Relaxed structures: R-3m RbLuS2(0001) on Fd-3m Ge(100)

6 cells of RbLuS2(0001) on 5 of Ge(100), with [11-20] along [011]; the film is strained by +1.3% and −2.5% in the plane and +0.8% along its normal. The learned potential PET-MAD placed the film on the substrate, for up to three pairs of terminations. DFT then relaxed up to 6 Å on each side of the interface, with the rest of the substrate held and the rest of the film rigid, and the same atoms of each slab alone.

The interface (80 Ge, 10 H, 18 Lu, 18 Rb and 36 S atoms), relaxed in r2SCAN+rVV10:
162
Lattice="4.0008 0 0 0 20.004 0 0 0 61.44" pbc="T T F"
H 1.194 2.016 6.978
H 2.812 2.007 6.983
H 1.194 6.016 6.978
H 2.812 6.008 6.983
H 1.194 10.017 6.978
H 2.812 10.009 6.983
H 1.194 14.018 6.978
H 2.812 14.01 6.983
H 1.194 18.019 6.978
H 2.812 18.011 6.983
Ge 0.005 2.009 7.922
Ge 0.005 6.01 7.922
Ge 0.005 10.011 7.922
Ge 0.005 14.011 7.922
Ge 0.005 18.012 7.922
Ge 0.003 0.008 9.3
Ge 0.003 4.009 9.3
Ge 0.003 8.01 9.3
Ge 0.003 12.011 9.3
Ge 0.003 16.012 9.3
Ge 2.004 0.005 10.709
Ge 2.004 4.005 10.709
Ge 2.004 8.006 10.709
Ge 2.004 12.007 10.709
Ge 2.004 16.008 10.709
Ge 2.001 2.005 12.13
Ge 2.001 6.005 12.13
Ge 2.001 10.006 12.13
Ge 2.001 14.007 12.13
Ge 2.001 18.008 12.13
Ge 0 2 13.546
Ge 0 6.001 13.546
Ge 0 10.002 13.546
Ge 0 14.003 13.546
Ge 0 18.004 13.546
Ge 0 0 14.961
Ge 0 4.001 14.961
Ge 0 8.002 14.961
Ge 0 12.002 14.961
Ge 0 16.003 14.961
Ge 2 0 16.375
Ge 2 4.001 16.375
Ge 2 8.002 16.375
Ge 2 12.002 16.375
Ge 2 16.003 16.375
Ge 2 2 17.79
Ge 2 6.001 17.79
Ge 2 10.002 17.79
Ge 2 14.003 17.79
Ge 2 18.004 17.79
Ge 0 2 19.204
Ge 0 6.001 19.204
Ge 0 10.002 19.204
Ge 0 14.003 19.204
Ge 0 18.004 19.204
Ge 0 0 20.619
Ge 0 4.001 20.619
Ge 0 8.002 20.619
Ge 0 12.002 20.619
Ge 0 16.003 20.619
Ge 2 0 22.034
Ge 2 4.001 22.034
Ge 2 8.002 22.034
Ge 2 12.002 22.034
Ge 2 16.003 22.034
Ge 2 2 23.448
Ge 2 6.001 23.448
Ge 2 10.002 23.448
Ge 2 14.003 23.448
Ge 2 18.004 23.448
Ge 0.003 2.003 24.881
Ge 0.004 6.003 24.866
Ge 0.007 9.999 24.873
Ge 0.003 13.995 24.882
Ge 3.999 18.004 24.857
Ge 0.017 4.016 26.299
Ge 0.047 7.995 26.301
Ge 0.021 11.989 26.311
Ge 0.011 16.018 26.281
Ge 0.007 19.987 26.286
Ge 2.019 0.04 27.734
Ge 2.03 3.986 27.739
Ge 2.032 11.995 27.746
Ge 2.024 15.97 27.731
Ge 2.073 8.025 27.758
Ge 1.309 18.005 28.935
Ge 1.324 6 28.961
Ge 1.496 10.015 29.106
Ge 1.796 2.016 29.177
Ge 1.768 13.985 29.152
Rb 3.889 8.072 31.961
Rb 3.895 1.297 32.079
Rb 3.885 14.774 32.059
S 1.925 6.978 34.233
S 1.925 0.29 34.322
S 3.934 3.623 34.282
S 3.935 10.308 34.261
S 1.923 13.65 34.286
S 3.933 16.988 34.312
Lu 1.933 2.572 35.704
Lu 3.931 5.874 35.653
Lu 1.934 9.233 35.67
Lu 3.93 12.537 35.68
Lu 1.932 15.902 35.714
Lu 3.93 19.21 35.729
S 3.934 8.12 37.145
S 3.934 1.466 37.187
S 1.933 4.819 37.158
S 1.932 11.459 37.165
S 3.933 14.781 37.176
S 1.932 18.129 37.203
Rb 1.935 0.396 39.524
Rb 3.935 3.73 39.524
Rb 1.935 7.064 39.524
Rb 3.935 10.398 39.524
Rb 1.935 13.732 39.524
Rb 3.935 17.066 39.524
S 1.934 2.609 41.904
S 3.934 5.943 41.904
S 1.934 9.277 41.904
S 3.934 12.611 41.904
S 1.934 15.945 41.904
S 3.934 19.279 41.904
Lu 3.935 1.508 43.356
Lu 1.935 4.841 43.356
Lu 3.935 8.175 43.356
Lu 1.935 11.509 43.356
Lu 3.935 14.844 43.356
Lu 1.935 18.178 43.356
S 1.935 0.405 44.806
S 3.936 3.739 44.806
S 1.935 7.073 44.806
S 3.936 10.407 44.806
S 1.935 13.741 44.806
S 3.936 17.075 44.806
Rb 1.935 2.619 47.185
Rb 3.935 5.953 47.185
Rb 1.935 9.287 47.185
Rb 3.935 12.621 47.185
Rb 1.935 15.955 47.185
Rb 3.935 19.289 47.185
S 3.932 1.548 49.504
S 1.932 4.87 49.5
S 3.932 8.216 49.504
S 1.932 11.538 49.5
S 3.932 14.884 49.504
S 1.932 18.206 49.5
Lu 1.929 0.429 50.968
Lu 3.93 3.795 50.972
Lu 1.929 7.097 50.968
Lu 3.93 10.463 50.972
Lu 1.929 13.765 50.968
Lu 3.93 17.131 50.972
S 1.932 2.697 52.428
S 3.934 6.012 52.426
S 1.932 9.365 52.428
S 3.934 12.68 52.426
S 1.932 16.033 52.428
S 3.934 19.348 52.426
Rb 3.933 1.596 54.507
Rb 3.933 8.264 54.507
Rb 3.933 14.932 54.507

The strained slab of R-3m RbLuS2(0001) alone (18 Lu, 18 Rb and 36 S atoms), relaxed in r2SCAN+rVV10:
72
Lattice="4.0008 0 0 0 20.004 0 0 0 35.84" pbc="T T F"
Rb 3.995 1.394 6.81
Rb 3.995 8.065 6.808
Rb 3.995 14.734 6.81
S 1.995 0.309 8.842
S 3.995 3.667 8.834
S 1.994 6.977 8.84
S 3.995 10.336 8.834
S 1.995 13.646 8.841
S 3.995 17.004 8.835
Lu 1.995 2.583 10.285
Lu 3.995 5.875 10.29
Lu 1.994 9.251 10.284
Lu 3.995 12.543 10.29
Lu 1.995 15.918 10.286
Lu 3.995 19.212 10.292
S 3.996 1.464 11.73
S 1.995 4.809 11.741
S 3.996 8.131 11.729
S 1.995 11.476 11.741
S 3.996 14.799 11.73
S 1.995 18.144 11.742
Rb 1.999 0.403 14.093
Rb 3.999 3.737 14.093
Rb 1.999 7.071 14.093
Rb 3.999 10.405 14.093
Rb 1.999 13.739 14.093
Rb 3.999 17.073 14.093
S 1.997 2.616 16.474
S 3.998 5.95 16.474
S 1.997 9.284 16.474
S 3.998 12.618 16.474
S 1.997 15.952 16.474
S 3.998 19.286 16.474
Lu 3.999 1.514 17.925
Lu 1.999 4.848 17.925
Lu 3.999 8.182 17.925
Lu 1.999 11.516 17.925
Lu 3.999 14.851 17.925
Lu 1.999 18.185 17.925
S 1.999 0.412 19.375
S 3.999 3.746 19.375
S 1.999 7.08 19.375
S 3.999 10.414 19.375
S 1.999 13.748 19.375
S 3.999 17.082 19.375
Rb 1.999 2.626 21.754
Rb 3.999 5.96 21.754
Rb 1.999 9.294 21.754
Rb 3.999 12.628 21.754
Rb 1.999 15.962 21.754
Rb 3.999 19.296 21.754
S 3.996 1.555 24.073
S 1.995 4.877 24.069
S 3.996 8.223 24.073
S 1.995 11.545 24.069
S 3.996 14.891 24.073
S 1.995 18.213 24.069
Lu 1.993 0.436 25.537
Lu 3.994 3.802 25.541
Lu 1.993 7.104 25.537
Lu 3.994 10.47 25.541
Lu 1.993 13.772 25.537
Lu 3.994 17.138 25.541
S 1.995 2.704 26.997
S 3.998 6.019 26.995
S 1.995 9.372 26.997
S 3.998 12.687 26.995
S 1.995 16.04 26.997
S 3.998 19.355 26.995
Rb 3.997 1.603 29.076
Rb 3.997 8.271 29.076
Rb 3.997 14.939 29.076
